Relaxed structures: R-3m CuCrO2(1-102) on Fm-3m ZrO2(110)

3 cells of CuCrO2(1-102) on 3 of ZrO2(110), with [1-10-1] along [1-1-2]; the film is strained by +4.4% and −1.2% in the plane and −1.5% along its normal. The learned potential PET-MAD placed the film on the substrate, for up to three pairs of terminations. DFT then relaxed up to 6 Å on each side of the interface, with the rest of the substrate held and the rest of the film rigid, and the same atoms of each slab alone.

The strained slab of R-3m CuCrO2(1-102) alone (24 Cr, 24 Cu and 48 O atoms), relaxed in r2SCAN+rVV10:
96
Lattice="3.5926 5.0807 0 -7.1852 5.0807 0 0 0 30.72" pbc="T T F"
O 0.605 5.549 6.678
O -1.79 7.242 6.678
O -4.185 8.936 6.678
Cu -0.433 4.081 7.117
Cr 2.473 5.651 7.099
Cu -2.828 5.774 7.118
Cr 0.078 7.344 7.099
Cu -5.224 7.468 7.118
Cr -2.317 9.038 7.099
O -1.514 2.552 7.389
O -3.909 4.245 7.389
O -6.304 5.939 7.389
O 2.341 5.463 8.995
O -0.054 7.157 8.995
O -2.449 8.85 8.995
Cr -1.7 2.289 9.367
Cr -4.095 3.982 9.367
Cu 1.28 3.961 9.384
Cr -6.49 5.676 9.367
Cu -1.115 5.655 9.384
Cu -3.511 7.349 9.384
O 0.231 2.478 9.814
O -2.164 4.171 9.814
O -4.559 5.865 9.814
O -1.938 1.954 11.307
O -4.333 3.648 11.307
O -6.729 5.341 11.307
Cr -0.004 2.153 11.761
Cr -2.399 3.846 11.761
Cr -4.795 5.54 11.761
Cu 0.597 5.539 11.762
Cu -1.798 7.232 11.762
Cu -4.193 8.926 11.762
O -0.442 4.022 12.242
O -2.838 5.716 12.242
O -5.233 7.409 12.242
O -0.341 1.722 13.676
O -2.736 3.416 13.676
O -5.131 5.109 13.676
Cr -0.782 3.593 14.157
Cr -3.177 5.287 14.157
Cu 2.215 5.286 14.158
Cr -5.572 6.98 14.157
Cu -0.18 6.979 14.158
Cu -2.575 8.673 14.158
O 1.175 3.769 14.638
O -1.22 5.463 14.638
O -3.615 7.156 14.638
O -1.118 3.163 16.072
O -3.513 4.856 16.072
O -5.908 6.55 16.072
Cu -2.156 1.645 16.554
Cu -4.551 3.339 16.554
Cr 0.835 3.34 16.553
Cu -6.946 5.033 16.554
Cr -1.56 5.034 16.553
Cr -3.955 6.727 16.553
O 0.397 5.21 17.034
O -1.998 6.903 17.034
O -4.393 8.597 17.034
O 0.499 2.91 18.469
O -1.896 4.603 18.469
O -4.291 6.297 18.469
Cr 0.058 4.78 18.95
Cr -2.337 6.474 18.95
Cr -4.733 8.168 18.95
Cu -0.538 1.392 18.95
Cu -2.933 3.086 18.95
Cu -5.328 4.78 18.95
O 2.014 4.957 19.43
O -0.381 6.65 19.43
O -2.776 8.344 19.43
O -0.155 4.455 20.908
O -2.55 6.148 20.908
O -4.945 7.842 20.908
Cu -1.21 2.962 21.314
Cu -3.605 4.656 21.314
Cu -6 6.35 21.314
Cr 1.775 4.639 21.368
Cr -0.62 6.333 21.368
Cr -3.016 8.026 21.368
O 1.326 6.543 21.733
O -1.069 8.236 21.733
O -3.465 9.93 21.733
O 1.604 4.399 23.377
O -0.791 6.093 23.377
O -3.186 7.787 23.377
Cu 0.512 2.853 23.688
Cu -1.883 4.547 23.688
Cu -4.278 6.24 23.688
Cr 1.23 6.404 23.654
Cr -1.165 8.097 23.654
Cr -3.56 9.791 23.654
O -0.54 1.359 24.163
O -2.936 3.053 24.163
O -5.331 4.746 24.163
